Relaxed structures from a DFT study of interstitial W in GaAs (F-43m)

They can include metastable forms and reference structures, such as a clean host or a free molecule. Learned potentials proposed many of the starting structures, and made any amorphous part.

A periodic cell (As128Ga128W, charge +2, net moment 2 μB), relaxed in HSE06:
257
Lattice="-11.3671 11.3671 11.3671 11.3671 -11.3671 11.3671 11.3671 11.3671 -11.3671" pbc="T T T"
As 9.946 12.784 -9.943
Ga 11.369 8.528 -8.522
Ga 8.531 11.364 -8.522
As 9.948 9.948 -7.102
As 7.101 12.777 -7.099
Ga 17.042 5.681 -5.677
Ga 8.531 8.528 -5.686
Ga 14.203 8.525 -5.684
Ga 5.666 11.384 -5.666
As 12.786 4.265 -4.266
As 9.946 7.107 -4.266
As 12.786 9.945 -4.261
As 7.101 9.951 -4.273
As 4.354 7.029 -4.171
As 4.28 12.805 -4.245
Ga 2.858 11.384 -2.859
Ga 2.82 5.649 -2.806
Ga 8.529 5.689 -2.846
Ga 14.202 5.691 -2.848
Ga 11.365 8.525 -2.84
Ga 5.725 8.555 -2.799
Ga 8.527 11.375 -2.843
Ga 5.705 14.23 -2.82
Ga 2.85 17.053 -2.843
As 1.419 1.417 -1.418
As 4.266 4.249 -1.407
As 9.947 4.267 -1.426
As 15.633 4.276 -1.434
As 7.12 7.101 -1.405
As 12.784 7.101 -1.417
As 9.943 9.947 -1.423
As 4.251 9.951 -1.423
As 1.425 12.777 -1.423
As 7.11 12.79 -1.415
As 4.264 15.635 -1.415
As 1.422 18.468 -1.423
Ga 5.675 0.006 -0.002
Ga 11.335 0.036 -0.017
Ga 2.834 2.835 0.008
Ga 8.502 2.864 -0.023
Ga 14.187 2.877 -0.034
Ga 5.678 5.689 0.005
Ga 11.361 5.683 0.004
Ga 2.839 8.528 0.006
Ga 8.534 8.53 0.01
Ga 14.204 8.523 0.001
Ga 0.002 11.364 0.006
Ga 5.682 11.375 0.003
Ga 2.85 14.207 0.003
Ga 0.004 17.06 0.01
Ga -0.002 22.729 0.001
As 15.721 1.512 1.346
As 7.098 -1.418 1.426
As 12.82 -1.388 1.387
As 18.464 -1.424 1.434
As 4.258 1.419 1.425
As 9.925 1.438 1.4
As 1.417 4.266 1.418
As 7.099 4.267 1.423
As 12.785 4.256 1.434
As -1.416 7.11 1.422
As 4.259 7.107 1.421
As 9.951 7.105 1.427
As 15.626 7.104 1.424
As 1.423 9.948 1.424
As 7.101 9.947 1.418
As 12.786 9.945 1.42
As -1.419 12.784 1.421
As 4.264 12.79 1.425
As 1.422 15.627 1.418
As 7.103 15.629 1.422
As -1.42 18.477 1.427
As 1.42 21.311 1.42
Ga 14.315 0.106 2.661
Ga 5.672 -2.839 2.845
Ga 2.836 -0.001 2.842
Ga 8.51 0.035 2.811
Ga -0.002 2.843 2.842
Ga 5.674 2.846 2.837
Ga 11.352 2.818 2.826
Ga -2.833 5.693 2.847
Ga 2.837 5.684 2.84
Ga 8.529 5.683 2.837
Ga 14.206 5.689 2.845
Ga 0.002 8.528 2.845
Ga 5.685 8.525 2.84
Ga 11.369 8.528 2.845
Ga -2.842 11.362 2.84
Ga 2.843 11.369 2.845
Ga 8.523 11.366 2.842
Ga 0 14.211 2.84
Ga 5.684 14.209 2.848
Ga 2.841 17.049 2.842
Ga 17.092 2.884 2.872
W 12.772 -1.438 4.247
As 7.098 -4.258 4.266
As 12.82 -4.297 4.296
As 18.464 -4.25 4.26
As 4.256 -1.421 4.263
As 9.916 -1.388 4.296
As 15.56 -1.419 4.265
As 1.419 1.422 4.262
As 7.096 1.421 4.263
As 12.789 1.351 4.266
As -1.424 4.26 4.264
As 4.259 4.264 4.262
As 9.959 4.255 4.26
As 15.618 4.26 4.268
As -4.266 7.101 4.264
As 1.419 7.103 4.262
As 7.107 7.101 4.26
As 12.79 7.107 4.265
As -1.423 9.944 4.262
As 4.264 9.945 4.261
As 9.945 9.945 4.261
As -4.261 12.784 4.262
As 1.419 12.789 4.261
As 7.105 12.787 4.263
As -1.425 15.633 4.259
As 4.262 15.63 4.263
As 1.42 18.47 4.261
Ga 11.335 -5.701 5.72
Ga 8.51 -2.873 5.719
Ga 0.003 0.002 5.686
Ga 5.672 -0.002 5.682
Ga -2.84 2.84 5.692
Ga 2.84 2.842 5.681
Ga 14.225 2.824 5.702
Ga 8.49 2.878 5.663
Ga -5.686 5.686 5.692
Ga 0 5.681 5.683
Ga 5.676 5.691 5.677
Ga 11.369 5.689 5.681
Ga -2.844 8.525 5.683
Ga 2.841 8.525 5.678
Ga 8.525 8.523 5.679
Ga 0 11.366 5.678
Ga 5.684 11.364 5.682
Ga 11.367 11.361 5.683
Ga -2.835 14.202 5.677
Ga 2.839 14.209 5.682
Ga 8.523 14.2 5.69
Ga -5.649 17.016 5.663
Ga -0.002 17.051 5.679
Ga 14.315 -3.023 5.79
Ga 11.187 0.109 5.793
As 12.789 -1.418 7.035
As 4.258 -4.259 7.103
As 9.925 -4.284 7.122
As 7.096 -1.421 7.105
As -1.417 1.422 7.107
As 4.258 1.419 7.103
As -4.257 4.268 7.107
As 1.421 4.263 7.104
As 7.091 4.276 7.109
As 12.792 4.26 7.094
As -7.103 7.108 7.107
As -1.42 7.106 7.102
As 4.26 7.108 7.101
As 9.948 7.104 7.101
As -4.262 9.946 7.104
As 1.421 9.946 7.099
As 7.106 9.945 7.101
As 12.786 9.944 7.106
As -1.418 12.786 7.101
As 4.261 12.786 7.101
As -4.25 15.617 7.109
As 7.099 15.624 7.103
As 9.87 1.513 7.197
Ga 8.502 -5.707 8.548
Ga 11.351 -2.858 8.502
Ga 5.674 -2.847 8.53
Ga 2.84 -0.003 8.526
Ga 0.005 2.842 8.526
Ga 5.679 2.836 8.52
Ga -2.835 5.69 8.526
Ga 2.848 5.681 8.517
Ga 8.53 5.688 8.521
Ga -5.683 8.531 8.526
Ga 0.002 8.528 8.514
Ga 5.688 8.52 8.516
Ga 11.367 8.523 8.528
Ga -8.528 11.365 8.526
Ga -2.845 11.373 8.517
Ga 2.84 11.365 8.514
Ga 8.532 11.36 8.519
Ga -5.69 14.204 8.52
Ga -0.005 14.214 8.516
Ga 5.678 14.203 8.521
Ga 8.491 -0.021 8.562
Ga 11.396 2.884 8.568
As 12.785 -4.251 9.94
As 4.259 -1.422 9.948
As 9.959 -1.424 9.939
As 1.421 1.42 9.947
As -1.421 4.261 9.945
As 4.26 4.257 9.941
As -4.264 7.105 9.946
As 1.423 7.108 9.94
As 7.108 7.106 9.942
As -7.105 9.946 9.947
As -1.417 9.949 9.94
As 4.263 9.946 9.938
As 9.942 9.942 9.95
As -4.268 12.786 9.941
As 1.421 12.789 9.937
As 7.117 12.792 9.934
As 9.947 -7.11 9.951
As 7.099 -4.261 9.951
As 7.091 1.425 9.96
As 9.942 4.278 9.963
Ga 0.026 5.664 11.348
Ga 5.706 5.66 11.344
Ga -2.861 8.551 11.349
Ga 5.718 11.346 11.333
Ga 8.529 -8.531 11.373
Ga 5.678 -5.679 11.373
Ga 11.361 -5.68 11.367
Ga 8.529 -2.847 11.367
Ga 0 -0.001 11.365
Ga 5.676 -0.007 11.375
Ga -2.835 2.842 11.374
Ga 2.848 2.833 11.365
Ga 8.53 2.837 11.372
Ga -5.684 5.69 11.374
Ga -8.526 8.525 11.366
Ga 2.877 8.494 11.35
Ga 8.524 8.52 11.371
As 7.12 -7.089 12.785
As 7.107 -1.425 12.785
As -1.42 1.418 12.79
As 4.26 1.416 12.792
As 1.423 4.255 12.792
As 7.108 4.257 12.79
As -7.107 7.106 12.79
As -1.458 7.067 12.751
As 4.279 7.083 12.768
Ga -0.07 8.451 14.135
Ga 5.685 -2.844 14.209
Ga 2.841 -0.006 14.209
Ga 0.002 2.83 14.212
Ga 5.688 2.832 14.205
Ga -2.861 5.664 14.236
Ga 2.877 5.666 14.178
Ga 8.524 5.687 14.204
Ga 5.66 8.509 14.193
As 4.264 -1.423 15.629
As 1.421 1.414 15.63
As -1.417 4.256 15.633
As 4.263 4.254 15.63
Ga 5.684 -0.002 17.048
Ga 2.84 2.83 17.049
Ga 2.843 -2.839 17.053
As -1.418 1.416 18.47
As 4.261 1.417 18.47
As 1.421 4.253 18.473
Ga -0.005 2.831 19.898

A periodic cell (As128Ga128W, charge +1, net moment 1 μB), relaxed in HSE06:
257
Lattice="-11.3671 11.3671 11.3671 11.3671 -11.3671 11.3671 11.3671 11.3671 -11.3671" pbc="T T T"
Ga 8.627 11.376 -8.628
As 12.794 7.105 -7.106
W 7.108 9.941 -7.11
As 10.005 9.948 -7.101
As 7.062 12.726 -7.064
Ga 5.655 5.665 -5.656
Ga 8.628 8.422 -5.675
Ga 8.526 14.177 -5.675
As 12.789 4.261 -4.263
As 4.249 7.088 -4.25
As 7.063 9.986 -4.326
As 9.979 7.072 -4.214
As 4.153 12.897 -4.153
Ga 5.673 8.524 -2.875
Ga 8.526 11.376 -2.875
Ga 2.826 5.668 -2.827
Ga 8.5 5.666 -2.822
Ga 14.208 5.689 -2.846
Ga 11.384 8.55 -2.822
Ga 2.797 11.349 -2.798
Ga 5.701 14.253 -2.798
Ga 2.843 17.058 -2.844
As 1.422 1.421 -1.422
As 7.105 1.418 -1.419
As 4.261 4.258 -1.417
As 9.945 4.26 -1.417
As 15.628 4.267 -1.426
As 1.416 7.103 -1.417
As 7.095 7.12 -1.43
As 12.791 7.105 -1.417
As 4.269 9.942 -1.426
As 9.931 9.955 -1.43
As 1.398 12.794 -1.399
As 7.108 12.781 -1.426
As 4.256 15.652 -1.399
As 1.423 18.476 -1.424
Ga 5.684 -0.003 0.001
Ga 11.369 0.006 0.005
Ga 17.022 0.028 -0.018
Ga 2.841 2.838 0.005
Ga 8.522 2.84 0.002
Ga 14.193 2.857 -0.016
Ga 19.867 2.862 -0.017
Ga -0.005 5.684 0.005
Ga 5.677 5.689 -0.003
Ga 11.362 5.688 0
Ga 17.045 5.681 0.006
Ga 2.843 8.522 -0.001
Ga 8.521 8.529 -0.002
Ga -0.014 11.362 0.013
Ga 5.684 11.366 0
Ga 2.843 14.207 0.007
Ga 0.016 17.034 -0.017
Ga 0.012 22.72 -0.012
As 1.427 -1.422 1.421
As 7.106 -1.422 1.421
As 12.795 -1.412 1.436
As 4.264 1.419 1.422
As 9.944 1.422 1.422
As 15.616 1.434 1.404
As -1.388 1.469 1.388
As 1.423 4.266 1.422
As 7.102 4.267 1.415
As 12.783 4.267 1.42
As 18.462 4.254 1.436
As -1.425 7.102 1.424
As 4.261 7.106 1.422
As 9.942 7.108 1.418
As 1.42 9.943 1.42
As 7.103 9.947 1.42
As 12.783 9.948 1.416
As -1.429 12.787 1.429
As 4.265 12.785 1.421
As 1.423 15.627 1.425
As -1.405 18.456 1.405
Ga 5.687 -2.837 2.846
Ga 11.367 -2.838 2.845
Ga 2.848 0 2.844
Ga 8.524 0 2.842
Ga 14.239 0.01 2.84
Ga 5.684 2.844 2.84
Ga 11.367 2.84 2.839
Ga 17.04 2.81 2.84
Ga -2.846 5.682 2.845
Ga 2.843 5.686 2.845
Ga 8.524 5.684 2.839
Ga 14.21 5.683 2.839
Ga 0 8.522 2.842
Ga 5.683 8.526 2.842
Ga 11.367 8.526 2.839
Ga -2.847 11.363 2.846
Ga 2.842 11.364 2.84
Ga 8.524 11.367 2.842
Ga 0.002 14.202 2.841
Ga 5.686 14.208 2.84
Ga -2.816 17.039 2.816
Ga 2.848 17.049 2.841
Ga 0.011 19.867 2.816
Ga 0.017 2.862 2.866
As 7.106 -4.262 4.262
As 12.795 -4.248 4.272
As 4.266 -1.417 4.266
As 9.946 -1.42 4.264
As 15.689 -1.379 4.304
As 1.432 1.424 4.267
As 7.104 1.422 4.261
As 12.792 1.414 4.259
As -1.436 4.254 4.272
As 4.265 4.265 4.262
As 9.946 4.263 4.259
As 15.636 4.258 4.259
As -4.264 7.104 4.264
As 1.416 7.099 4.265
As 7.105 7.105 4.26
As 12.787 7.104 4.259
As -1.422 9.944 4.262
As 4.261 9.944 4.262
As 9.945 9.945 4.26
As -4.267 12.784 4.266
As 1.422 12.785 4.261
As 7.106 12.789 4.262
As -1.422 15.624 4.261
As 4.265 15.629 4.261
As -4.265 18.412 4.266
Ga 5.684 -5.682 5.68
Ga 11.369 -5.678 5.689
Ga 2.848 -2.839 5.683
Ga 8.524 -2.841 5.683
Ga 14.239 -2.843 5.693
Ga 0.018 0.028 5.711
Ga 5.687 0.003 5.686
Ga 11.366 -0.001 5.683
Ga 2.851 2.848 5.689
Ga 8.526 2.842 5.68
Ga 14.165 2.885 5.666
Ga -5.684 5.684 5.683
Ga -0.006 5.681 5.689
Ga 5.686 5.685 5.682
Ga 11.353 5.697 5.679
Ga -2.843 8.526 5.683
Ga 2.839 8.524 5.682
Ga 8.52 8.53 5.68
Ga -5.687 11.363 5.686
Ga -0.002 11.366 5.68
Ga 5.68 11.37 5.68
Ga 11.365 11.364 5.682
Ga -2.845 14.203 5.683
Ga 2.841 14.209 5.678
Ga 0.012 17.039 5.669
Ga 16.892 0.156 5.839
As 7.105 -7.102 7.101
As 4.264 -4.261 7.103
As 9.944 -4.261 7.105
As 1.431 -1.416 7.107
As 7.104 -1.423 7.105
As 12.792 -1.425 7.097
As -1.405 1.434 7.117
As 4.267 1.424 7.107
As 9.945 1.419 7.102
As -4.259 4.258 7.097
As 1.425 4.267 7.105
As 7.105 4.262 7.101
As 12.765 4.285 7.11
As -7.103 7.105 7.102
As -1.423 7.106 7.105
As 4.264 7.106 7.102
As 9.938 7.112 7.103
As -4.262 9.946 7.105
As 1.418 9.946 7.101
As 7.1 9.95 7.101
As -7.108 12.783 7.107
As -1.423 12.786 7.103
As 4.259 12.791 7.099
As 9.944 12.786 7.102
As -4.268 15.619 7.107
Ga 8.522 -5.681 8.524
Ga 5.684 -2.843 8.528
Ga 11.367 -2.845 8.524
Ga 2.851 0.005 8.531
Ga 8.526 -0.003 8.525
Ga 5.689 2.843 8.526
Ga 11.359 2.84 8.523
Ga 0.015 2.857 8.54
Ga -2.839 5.683 8.523
Ga 2.846 5.689 8.525
Ga 8.526 5.682 8.519
Ga -5.681 8.524 8.525
Ga -0.003 8.528 8.524
Ga 5.683 8.528 8.519
Ga 11.369 8.525 8.518
Ga -8.526 11.361 8.526
Ga -2.841 11.366 8.528
Ga 2.835 11.372 8.515
Ga 8.522 11.367 8.519
Ga -5.689 14.199 8.531
Ga -0.006 14.209 8.521
Ga 5.678 14.215 8.515
As 9.945 -7.101 9.943
As 4.265 -1.422 9.949
As 9.946 -1.424 9.946
As 7.105 1.418 9.945
As -1.42 4.267 9.95
As 4.262 4.262 9.945
As 9.941 4.26 9.943
As -4.26 7.103 9.946
As 1.417 7.106 9.943
As 7.105 7.105 9.94
As -7.102 9.945 9.945
As 9.945 9.945 9.94
As 4.259 9.951 9.935
As 1.416 12.789 9.941
As 7.099 12.791 9.935
As 7.102 -4.268 9.951
As 1.425 1.422 9.951
As -1.417 9.948 9.951
Ga 2.821 8.55 11.35
Ga 2.843 -2.839 11.37
Ga 8.524 -2.845 11.367
Ga -0.006 0.006 11.364
Ga 5.686 -0.001 11.368
Ga -2.839 2.84 11.366
Ga 2.846 2.842 11.372
Ga 8.526 2.835 11.365
Ga -5.679 5.697 11.38
Ga -0.001 5.688 11.372
Ga 5.698 5.672 11.355
Ga -8.519 8.524 11.365
Ga -2.839 8.526 11.367
Ga 8.551 8.5 11.356
As 7.102 9.949 12.728
As 4.261 -4.261 12.79
As 7.105 -1.423 12.788
As -1.423 1.422 12.789
As 4.264 1.419 12.789
As -4.26 4.262 12.787
As 1.417 4.26 12.789
As 7.105 4.257 12.788
As -7.103 7.112 12.796
As -1.419 7.108 12.791
As 4.214 7.072 12.756
Ga 5.673 8.424 14.108
Ga 5.683 -2.841 14.209
Ga 2.839 -0.001 14.207
Ga -0.003 2.84 14.212
Ga 5.683 2.835 14.211
Ga -2.839 5.683 14.209
Ga 2.821 5.666 14.233
As 4.261 -1.421 15.628
As 1.418 1.418 15.629
As -1.417 4.267 15.632
As 4.259 4.251 15.634
Ga 2.841 -2.843 17.047
Ga -2.841 2.844 17.049
Ga 2.835 2.832 17.056
As 1.421 -1.422 18.468
As 1.416 4.258 18.472
Ga -0.006 2.837 19.892

A periodic cell (As128Ga128W), relaxed in HSE06:
257
Lattice="-11.3671 11.3671 11.3671 11.3671 -11.3671 11.3671 11.3671 11.3671 -11.3671" pbc="T T T"
Ga 11.366 11.366 -11.366
As 9.945 12.786 -9.944
Ga 11.367 8.526 -8.524
Ga 8.523 11.366 -8.524
As 12.788 7.105 -7.104
As 9.945 9.946 -7.104
As 7.106 12.785 -7.097
Ga 11.366 5.684 -5.685
Ga 17.047 5.683 -5.682
Ga 8.523 8.526 -5.684
As 12.786 4.263 -4.263
As 9.945 7.106 -4.264
As 15.627 7.104 -4.262
As 7.106 9.953 -4.265
As 4.273 12.798 -4.252
As 4.297 7.07 -4.228
Ga 11.365 2.842 -2.844
Ga 8.525 5.686 -2.844
Ga 14.206 5.685 -2.843
Ga 5.696 8.542 -2.828
Ga 11.366 8.526 -2.842
Ga 8.528 11.369 -2.841
Ga 5.692 14.218 -2.832
Ga 2.843 17.053 -2.841
As 1.419 1.42 -1.42
As 4.261 4.259 -1.417
As 9.945 4.266 -1.424
As 15.628 4.266 -1.424
As 7.108 7.105 -1.417
As 12.786 7.105 -1.421
As 9.947 9.947 -1.42
As 4.26 9.953 -1.419
As 1.428 12.785 -1.419
As 7.107 12.788 -1.417
As 4.263 15.633 -1.417
As 1.422 18.472 -1.42
Ga 5.68 0.002 0
Ga 11.357 0.009 0.013
Ga 2.839 2.84 0.002
Ga 19.892 2.839 0.003
Ga 8.515 2.851 -0.009
Ga 14.192 2.854 -0.012
Ga -0.002 5.683 0.003
Ga 5.68 5.686 0
Ga 11.365 5.686 0
Ga 17.047 5.683 0.003
Ga 2.84 8.526 -0.002
Ga 8.527 8.528 0.002
Ga 14.207 8.525 0.001
Ga 0.001 11.366 -0.002
Ga 5.684 11.369 0.003
Ga 2.843 14.209 0.003
Ga 0.002 17.053 0.002
As 1.42 -1.421 1.422
As 7.102 -1.414 1.424
As 4.26 1.421 1.421
As 9.935 1.431 1.411
As 15.664 1.455 1.388
As 1.419 4.262 1.422
As 7.1 4.266 1.421
As 12.781 4.264 1.424
As -1.421 7.104 1.423
As 4.26 7.106 1.42
As 9.946 7.106 1.421
As 15.627 7.104 1.423
As 1.42 9.946 1.421
As 7.105 9.948 1.422
As -1.419 12.786 1.42
As 4.262 12.788 1.423
As 1.422 15.63 1.422
As 7.101 15.627 1.422
As -1.419 18.472 1.421
Ga 5.685 -2.841 2.843
Ga 2.841 -0.001 2.843
Ga 8.537 0.009 2.833
Ga 14.271 0.063 2.779
Ga -0.001 2.841 2.843
Ga 5.68 2.842 2.841
Ga 11.357 2.829 2.833
Ga -2.84 5.685 2.844
Ga 2.84 5.684 2.841
Ga 8.524 5.686 2.84
Ga 14.207 5.681 2.843
Ga 0 8.526 2.842
Ga 5.682 8.526 2.841
Ga 11.367 8.525 2.843
Ga -2.842 11.366 2.841
Ga 2.841 11.366 2.842
Ga 8.525 11.368 2.843
Ga 0.001 14.208 2.841
Ga 5.681 14.207 2.844
Ga -2.839 17.05 2.84
Ga 2.842 17.051 2.843
Ga 17.063 2.855 2.859
As 7.102 -4.26 4.27
As 4.263 -1.421 4.263
As 9.926 -1.42 4.263
W 12.787 -1.421 4.262
As 15.649 -1.422 4.263
As 1.42 1.42 4.263
As 7.102 1.418 4.256
As 12.786 1.441 4.263
As -1.42 4.263 4.264
As 4.261 4.263 4.262
As 9.948 4.264 4.256
As 15.627 4.264 4.27
As -4.262 7.105 4.264
As 1.42 7.105 4.263
As 7.103 7.105 4.261
As 12.788 7.104 4.263
As -1.421 9.946 4.263
As 4.262 9.946 4.263
As 9.946 9.946 4.263
As -4.262 12.787 4.262
As 1.42 12.787 4.263
As 7.103 12.787 4.264
As -1.42 15.629 4.262
As 4.261 15.629 4.264
Ga 11.358 -5.671 5.693
Ga 8.538 -2.851 5.693
Ga 14.272 -2.905 5.747
Ga 2.841 -2.841 5.683
Ga 0 -0.001 5.683
Ga 5.685 -0.001 5.683
Ga 17.037 0.009 5.693
Ga 11.303 0.063 5.746
Ga -2.84 2.842 5.686
Ga 2.842 2.841 5.683
Ga 14.217 2.829 5.693
Ga 8.512 2.854 5.667
Ga -5.683 5.686 5.686
Ga 0.001 5.684 5.684
Ga 5.681 5.685 5.681
Ga 11.368 5.681 5.683
Ga -2.842 8.526 5.684
Ga 2.841 8.526 5.684
Ga 8.525 8.525 5.683
Ga -5.685 11.368 5.683
Ga 0 11.366 5.684
Ga 5.682 11.366 5.684
Ga -2.84 14.207 5.682
Ga 2.84 14.208 5.684
Ga 8.524 14.206 5.685
As 9.935 -4.273 7.115
As 1.42 -1.421 7.104
As 7.102 -1.428 7.102
As 12.787 -1.421 7.124
As -1.419 1.421 7.105
As 4.263 1.419 7.103
As 9.912 1.455 7.139
As -4.259 4.266 7.105
As 1.422 4.262 7.104
As 7.101 4.266 7.104
As 12.795 4.264 7.102
As -7.105 7.107 7.105
As -1.419 7.106 7.105
As 4.262 7.104 7.103
As 9.948 7.104 7.103
As -4.264 9.948 7.104
As 1.421 9.946 7.105
As 7.105 9.945 7.104
As -1.421 12.788 7.103
As 4.26 12.786 7.105
As 9.946 12.786 7.105
As -4.26 15.626 7.104
As 7.1 15.626 7.105
Ga 11.365 -8.528 8.526
Ga 8.515 -5.693 8.535
Ga 14.192 -5.697 8.539
Ga 11.357 -2.851 8.513
Ga 5.68 -2.843 8.526
Ga 2.842 -0.001 8.525
Ga 8.512 -0.017 8.539
Ga 14.217 0.009 8.513
Ga 0.002 2.84 8.524
Ga 5.683 2.839 8.523
Ga 11.383 2.855 8.539
Ga -2.839 5.686 8.526
Ga 2.843 5.683 8.523
Ga 8.528 5.683 8.523
Ga -5.686 8.528 8.524
Ga 0.001 8.526 8.528
Ga 5.684 8.524 8.523
Ga 11.368 8.525 8.525
Ga -8.527 11.368 8.525
Ga -2.843 11.369 8.523
Ga 2.84 11.366 8.528
Ga 8.527 11.365 8.524
Ga -5.687 14.209 8.523
Ga 5.68 14.206 8.526
As 12.781 -4.26 9.948
As 4.261 -1.422 9.947
As 9.948 -1.428 9.948
As 1.422 1.42 9.946
As 7.101 1.42 9.95
As -1.42 4.259 9.943
As 4.263 4.259 9.943
As 9.947 4.266 9.95
As -4.266 7.106 9.944
As 1.428 7.107 9.945
As 7.108 7.104 9.943
As -7.106 9.948 9.946
As 4.26 9.939 9.945
As 9.947 9.945 9.946
As -1.419 9.953 9.945
As -4.267 12.788 9.943
As 1.413 12.785 9.945
As 7.107 12.787 9.943
As 9.945 -7.108 9.95
As 7.1 -4.263 9.95
Ga 8.524 -2.844 11.37
Ga 0.001 0.001 11.368
Ga 5.681 -0.002 11.369
Ga -2.839 2.842 11.37
Ga 2.843 2.839 11.367
Ga 8.528 2.839 11.367
Ga -5.684 5.686 11.37
Ga 0.016 5.671 11.355
Ga 5.693 5.674 11.358
Ga -8.525 8.526 11.368
Ga -2.855 8.542 11.355
Ga 2.85 8.516 11.38
Ga 8.528 8.524 11.367
Ga 5.696 11.35 11.355
As 7.107 -7.101 12.789
As 1.42 -1.421 12.789
As 7.103 -1.422 12.789
As -1.419 1.422 12.79
As 4.262 1.419 12.788
As 1.428 4.261 12.791
As 7.108 4.259 12.788
As -7.104 7.106 12.79
As -1.455 7.07 12.755
As 4.273 7.094 12.778
As 1.421 9.947 12.768
As 7.106 9.939 12.791
Ga -0.063 8.463 14.146
Ga 5.682 -2.842 14.21
Ga 2.841 0 14.21
Ga 0.001 2.844 14.21
Ga 5.684 2.839 14.208
Ga -2.855 5.671 14.226
Ga 2.851 5.696 14.2
Ga 5.671 8.516 14.2
As 4.262 -1.421 15.63
As 1.42 1.421 15.63
As -1.419 4.261 15.637
As 4.26 4.261 15.623
As 1.422 7.085 15.631
As 7.106 7.107 15.623
Ga 2.84 2.844 17.05
Ga 5.696 5.671 17.034
Ga 2.841 -2.842 17.05
Ga 0 0 17.05
As 1.42 -1.421 18.471
As 4.26 1.422 18.47
As 1.413 4.261 18.469
